Relaxed point defects in Ba2YIrO6 (Fm-3m)

Each is one defect in a periodic cell, named by the atoms that it adds and removes. Nearby atoms may have rearranged, and its site needn't be the most stable one. Unless it was free, the lattice is the bulk crystal's, which may come from another functional.

One O vacancy (Ba12Ir6O35Y6, net moment 12 μB), relaxed in r2SCAN:
59
Lattice="8.3554 4.1777 -4.1777 4.1777 -8.3554 -4.1777 -8.3554 4.1777 -4.1777" pbc="T T T"
Ba 2.089 2.089 -10.432
O 4.282 -0.001 -10.35
O -0.113 -2.219 -8.36
O 8.359 -2.215 -8.355
O 4.19 -1.965 -8.36
O -2.207 0.04 -8.355
Y -0.004 0.008 -8.354
O 2.218 -0.017 -8.399
Ir 4.193 -0.001 -8.36
Y 8.349 -0.01 -8.359
O 4.192 1.967 -8.356
O -0.023 2.211 -8.355
O 1.974 4.13 -8.36
Ir 0.016 4.182 -8.355
O 0.104 6.172 -8.354
O 6.152 0.005 -8.308
Y 4.171 4.182 -8.345
O -0.115 -4.182 -6.4
O 8.359 -4.178 -6.389
O -4.165 -0.001 -6.385
O 4.155 -0.001 -6.389
O 0.012 4.182 -6.391
Ba 2.094 -2.09 -6.28
Ba 6.267 -2.081 -6.255
Ba -2.083 2.102 -6.266
Ba 2.089 2.077 -6.274
Ba 6.267 2.076 -6.267
Ba -2.086 -2.013 -6.195
Ba -2.095 6.249 -6.249
Ba 2.082 6.195 -6.195
O 4.187 -4.182 -6.144
O -0.021 0.003 -6.147
O 8.37 0.001 -6.145
O -4.291 4.182 -6.137
O 4.182 4.178 -6.141
O 4.278 -6.174 -4.178
O 2.218 -4.221 -4.194
Ir 4.196 -4.185 -4.181
O 4.156 -2.209 -4.18
O 0.013 -1.97 -4.176
Ir 0.019 0.003 -4.17
O 1.971 0 -4.218
Y 4.174 -0.001 -4.185
O 6.395 0.044 -4.161
O 0.009 1.966 -4.173
O -4.292 2.222 -4.174
O 4.182 2.211 -4.177
Ir -4.265 4.179 -4.179
O -2.185 4.179 -4.179
Y -0.003 4.178 -4.178
O 2.203 4.177 -4.177
Ir 4.181 4.176 -4.176
O 6.177 4.176 -4.176
Y 8.273 4.177 -4.177
O -1.959 0.016 -4.135
Ba 2.092 -2.161 -2.165
O 0.101 0 -2.181
Ba 2.089 2.16 -2.16
Ba -2.087 2.106 -2.106
